Relaxed surfaces of YZr4N4 (C2/m)

Miller indices refer to the conventional cell with roughly a = 10.8 Å, b = 3.3 Å, c = 8.1 Å, beta = 119.5°. A slab's termination, or an adsorbate's site, needn't be the most stable one. Unless it was free, the lattice is the bulk crystal's, which may come from another functional.

A (31-2) slab (16 N, 4 Y and 16 Zr atoms), relaxed in r2SCAN:
36
Lattice="7.2937 0 0 -0.0486 7.3854 0 0 0 22.4691" pbc="T T F"
N 2.168 0.823 7.699
N 3.625 3.596 7.715
N 0.59 5.106 7.727
Y 2.879 5.885 7.7
N 5.137 6.665 7.681
Zr 5.753 4.525 7.787
Zr 4.324 1.466 7.877
Zr 1.507 2.97 7.856
Zr -0.031 7.251 7.89
N 4.4 1.45 10.022
N 1.433 2.972 9.972
Zr 5.038 6.606 10.021
N 7.205 7.337 10.045
Y 2.189 0.68 10.111
Zr 3.634 3.681 10.105
Zr 0.717 5.167 10.105
N 2.864 5.819 10.052
Zr 6.553 2.113 10.164
Zr 4.365 1.491 12.305
N 6.518 2.154 12.447
Y 1.436 2.924 12.358
N 3.665 3.653 12.424
Zr 5.832 4.384 12.448
N 0.712 5.17 12.417
Zr 2.86 5.823 12.364
Zr 7.236 7.309 12.364
N 2.192 0.632 12.497
Zr 2.118 0.634 14.613
Zr 6.595 2.138 14.592
Zr 3.608 3.738 14.579
N 2.986 5.883 14.742
Zr 5.117 6.464 14.682
N 0 0.008 14.754
N 1.456 2.781 14.77
N 5.733 4.325 14.788
Y 0.697 5.105 14.769

A (31-2) slab with H added as an adsorbate (1 H, 16 N, 4 Y and 16 Zr atoms), relaxed in r2SCAN with the first 18 atoms held:
37
Lattice="7.2937 0 0 -0.0486 7.3854 0 0 0 22.4691" pbc="T T F"
N 2.168 0.823 6.449
N 5.137 6.665 6.431
N 3.625 3.596 6.465
Zr 5.753 4.525 6.537
N 0.59 5.106 6.477
Y 2.879 5.885 6.45
Zr 4.324 1.466 6.627
Zr 1.507 2.97 6.606
Zr -0.031 7.251 6.64
N 1.433 2.972 8.722
N 4.4 1.45 8.772
N 2.864 5.819 8.802
Zr 5.038 6.606 8.771
N 7.205 7.337 8.795
Y 2.189 0.68 8.861
Zr 6.553 2.113 8.914
Zr 3.634 3.681 8.855
Zr 0.717 5.167 8.855
Zr 4.371 1.483 11.049
Y 1.436 2.924 11.105
Zr 2.861 5.825 11.112
Zr 7.243 7.307 11.106
N 2.185 0.633 11.247
N 6.519 2.156 11.196
N 3.666 3.653 11.173
Zr 5.835 4.39 11.188
N 0.719 5.175 11.168
H 4.344 1.506 13.258
Zr 6.606 2.147 13.342
Zr 3.609 3.748 13.318
Zr 2.117 0.633 13.361
Zr 5.122 6.466 13.418
N 0.007 0.001 13.498
N 1.456 2.781 13.525
N 5.74 4.32 13.527
Y 0.7 5.109 13.522
N 2.986 5.882 13.497

A (31-2) slab with OH added as an adsorbate (1 H, 16 N, 1 O, 4 Y and 16 Zr atoms), relaxed in r2SCAN with the first 18 atoms held:
38
Lattice="7.2937 0 0 -0.0486 7.3854 0 0 0 22.4691" pbc="T T F"
N 2.168 0.823 6.449
N 5.137 6.665 6.431
N 3.625 3.596 6.465
Zr 5.753 4.525 6.537
N 0.59 5.106 6.477
Y 2.879 5.885 6.45
Zr 4.324 1.466 6.627
Zr 1.507 2.97 6.606
Zr -0.031 7.251 6.64
N 1.433 2.972 8.722
N 4.4 1.45 8.772
N 2.864 5.819 8.802
Zr 5.038 6.606 8.771
N 7.205 7.337 8.795
Y 2.189 0.68 8.861
Zr 6.553 2.113 8.914
Zr 3.634 3.681 8.855
Zr 0.717 5.167 8.855
Zr 4.365 1.525 11.025
Y 1.438 2.92 11.113
Zr 2.888 5.82 11.125
Zr 7.219 7.292 11.12
N 6.528 2.146 11.195
N 3.662 3.661 11.171
Zr 5.842 4.381 11.202
N 0.738 5.172 11.182
N 2.169 0.616 11.254
Zr 3.653 3.667 13.349
Zr 2.185 0.667 13.37
Zr 6.56 2.103 13.354
N 0.033 0.011 13.498
N 1.434 2.762 13.523
Y 0.714 5.096 13.516
N 3.008 5.853 13.485
Zr 5.114 6.459 13.481
N 5.738 4.335 13.562
O 4.372 1.446 14.492
H 4.388 1.447 15.463

A (31-2) slab with OH added as an adsorbate (1 H, 16 N, 1 O, 4 Y and 16 Zr atoms), relaxed in r2SCAN with the first 18 atoms held:
38
Lattice="7.2937 0 0 -0.0486 7.3854 0 0 0 22.4691" pbc="T T F"
N 2.168 0.823 6.449
N 5.137 6.665 6.431
N 3.625 3.596 6.465
Zr 5.753 4.525 6.537
N 0.59 5.106 6.477
Y 2.879 5.885 6.45
Zr 4.324 1.466 6.627
Zr 1.507 2.97 6.606
Zr -0.031 7.251 6.64
N 1.433 2.972 8.722
N 4.4 1.45 8.772
N 2.864 5.819 8.802
Zr 5.038 6.606 8.771
N 7.205 7.337 8.795
Y 2.189 0.68 8.861
Zr 6.553 2.113 8.914
Zr 3.634 3.681 8.855
Zr 0.717 5.167 8.855
Zr 4.387 1.508 11.06
Y 1.431 2.923 11.11
Zr 2.868 5.833 11.108
Zr 7.205 7.302 11.118
N 2.181 0.625 11.242
N 6.524 2.14 11.237
N 3.677 3.666 11.178
Zr 5.856 4.346 11.204
N 0.719 5.178 11.175
Zr 2.118 0.639 13.321
Zr 3.609 3.784 13.313
Zr 6.555 2.077 13.441
N 0.047 7.352 13.398
N 1.469 2.787 13.539
Y 0.697 5.085 13.515
N 3.02 5.94 13.482
N 5.723 4.362 13.562
Zr 5.156 6.552 13.614
O 5.568 0.825 15.061
H 4.775 1.222 15.436

A (201) slab (12 N, 3 Y and 12 Zr atoms), relaxed in r2SCAN:
27
Lattice="3.2933 0 0 1.6466 11.8298 0 0 0 24.328" pbc="T T F"
Zr 3.293 1.067 7.834
N 3.293 11.47 8.024
N 3.293 8.381 8.646
Zr 1.647 9.941 8.631
Y 1.647 6.695 8.875
N 3.293 4.972 9.312
Zr 1.647 3.49 9.585
N 3.293 1.839 9.81
Zr 1.647 0.282 10.273
Zr 3.293 8.577 10.938
N 1.647 7.036 11.173
Zr 3.293 5.506 11.544
N 1.647 3.9 11.77
Y 3.293 2.209 12.164
N 1.647 0.519 12.558
Zr 1.647 10.743 12.784
N 3.293 9.212 13.155
Zr 1.647 7.672 13.39
Zr 1.647 4.137 14.055
N 3.293 2.58 14.518
Zr 1.647 0.928 14.744
N 1.647 11.276 15.016
Y 3.293 9.553 15.453
Zr 3.293 6.307 15.697
N 1.647 7.867 15.682
N 1.647 4.779 16.304
Zr 3.293 3.351 16.494

A (201) slab with H added as an adsorbate (1 H, 24 N, 6 Y and 24 Zr atoms), relaxed in r2SCAN with the first 28 atoms held:
55
Lattice="6.5866 0 0 1.6466 11.8298 0 0 0 24.328" pbc="T T F"
Zr 3.293 1.067 6.584
Zr 6.587 1.067 6.584
N 3.293 11.47 6.774
N 6.587 11.47 6.774
N 3.293 8.381 7.396
N 6.587 8.381 7.396
Zr 1.647 9.941 7.381
Zr 4.94 9.941 7.381
Y 1.647 6.695 7.625
Y 4.94 6.695 7.625
N 3.293 4.972 8.062
N 6.587 4.972 8.062
Zr 1.647 3.49 8.335
Zr 4.94 3.49 8.335
N 3.293 1.839 8.56
N 6.587 1.839 8.56
Zr 1.647 0.282 9.023
Zr 4.94 0.282 9.023
Zr 3.293 8.577 9.688
Zr 6.587 8.577 9.688
N 1.647 7.036 9.923
N 4.94 7.036 9.923
Zr 3.293 5.506 10.294
Zr 6.587 5.506 10.294
N 1.647 3.9 10.52
N 4.94 3.9 10.52
Y 3.293 2.209 10.914
Y 6.587 2.209 10.914
N 1.646 0.521 11.311
N 4.939 0.52 11.31
Zr 1.643 10.745 11.534
Zr 4.943 10.747 11.534
N 3.295 9.209 11.9
N 6.584 9.211 11.901
Zr 1.647 7.667 12.147
Zr 4.94 7.665 12.146
Zr 4.938 4.14 12.807
Zr 1.646 4.15 12.798
N 3.277 2.584 13.264
N 6.603 2.584 13.264
Zr 1.645 0.941 13.463
Zr 4.939 0.935 13.495
N 1.647 11.283 13.778
N 4.94 11.282 13.777
Y 3.293 9.561 14.194
Y 6.586 9.559 14.2
N 1.646 7.865 14.432
N 4.939 7.875 14.435
Zr 3.299 6.309 14.46
Zr 6.579 6.308 14.46
N 1.645 4.766 15.066
N 4.939 4.8 15.082
Zr 3.309 3.359 15.237
Zr 6.57 3.359 15.237
H 1.646 1.995 15.515

A (201) slab with OH added as an adsorbate (1 H, 24 N, 1 O, 6 Y and 24 Zr atoms), relaxed in r2SCAN with the first 28 atoms held:
56
Lattice="6.5866 0 0 1.6466 11.8298 0 0 0 24.328" pbc="T T F"
Zr 3.293 1.067 6.584
Zr 6.587 1.067 6.584
N 3.293 11.47 6.774
N 6.587 11.47 6.774
N 3.293 8.381 7.396
N 6.587 8.381 7.396
Zr 1.647 9.941 7.381
Zr 4.94 9.941 7.381
Y 1.647 6.695 7.625
Y 4.94 6.695 7.625
N 3.293 4.972 8.062
N 6.587 4.972 8.062
Zr 1.647 3.49 8.335
Zr 4.94 3.49 8.335
N 3.293 1.839 8.56
N 6.587 1.839 8.56
Zr 1.647 0.282 9.023
Zr 4.94 0.282 9.023
Zr 3.293 8.577 9.688
Zr 6.587 8.577 9.688
N 1.647 7.036 9.923
N 4.94 7.036 9.923
Zr 3.293 5.506 10.294
Zr 6.587 5.506 10.294
N 1.647 3.9 10.52
N 4.94 3.9 10.52
Y 3.293 2.209 10.914
Y 6.587 2.209 10.914
N 1.646 0.514 11.311
N 4.939 0.519 11.308
Zr 1.645 10.741 11.53
Zr 4.942 10.742 11.529
N 3.294 9.206 11.896
N 6.585 9.21 11.901
Zr 1.646 7.663 12.146
Zr 4.941 7.662 12.143
Zr 4.939 4.147 12.795
Zr 1.646 4.156 12.803
N 3.27 2.575 13.284
N 6.61 2.575 13.283
Zr 1.646 0.93 13.462
Zr 4.939 0.931 13.484
N 1.648 11.284 13.781
N 4.939 11.284 13.78
Y 3.294 9.549 14.184
Y 6.586 9.556 14.199
N 1.646 7.865 14.428
N 4.94 7.868 14.437
Zr 3.299 6.306 14.455
Zr 6.58 6.305 14.457
N 1.646 4.766 15.073
N 4.94 4.79 15.073
Zr 3.314 3.353 15.251
Zr 6.566 3.353 15.25
O 1.647 1.851 15.719
H 1.645 1.201 16.425
